Relaxed crystal structures

SrCaLu2O5 (Cmcm), relaxed in PBE:
{"group": "Cmcm", "cell": {"a": 3.315, "b": 11.237, "c": 13.986}, "sites": [["Ca", "4a", 0, 0, 0], ["Lu", "8f", 0, 0.2654, 0.1121], ["Sr", "4c", 0, 0.5171, 0.25], ["O", "4c", 0, 0.1784, 0.25], ["O", "8f", 0, 0.3528, 0.548], ["O", "8f", 0, 0.1064, 0.6397]]}

SrCaY2O5 (Cmcm), relaxed in PBE:
{"group": "Cmcm", "cell": {"a": 3.368, "b": 11.331, "c": 14.171}, "sites": [["Ca", "4a", 0, 0, 0], ["Y", "8f", 0, 0.2657, 0.1121], ["Sr", "4c", 0, 0.5174, 0.25], ["O", "4c", 0, 0.175, 0.25], ["O", "8f", 0, 0.3537, 0.5469], ["O", "8f", 0, 0.1046, 0.6396]]}

Sr2Ca3Y4O11 (C2/m), relaxed in PBE:
{"group": "C2/m", "cell": {"a": 11.331, "b": 3.371, "c": 15.936, "beta": 101.31}, "sites": [["Ca", "2a", 0, 0, 0], ["Ca", "4i", 0.1206, 0, 0.4511], ["Y", "4i", 0.2937, 0, 0.1015], ["Y", "4i", 0.3601, 0, 0.3515], ["Sr", "4i", 0.5795, 0, 0.2272], ["O", "4i", 0.237, 0, 0.2265], ["O", "4i", 0.342, 0, 0.9576], ["O", "4i", 0.9303, 0, 0.1266], ["O", "4i", 0.7549, 0, 0.4078], ["O", "4i", 0.9825, 0, 0.3264], ["O", "2d", 0, 0.5, 0.5]]}
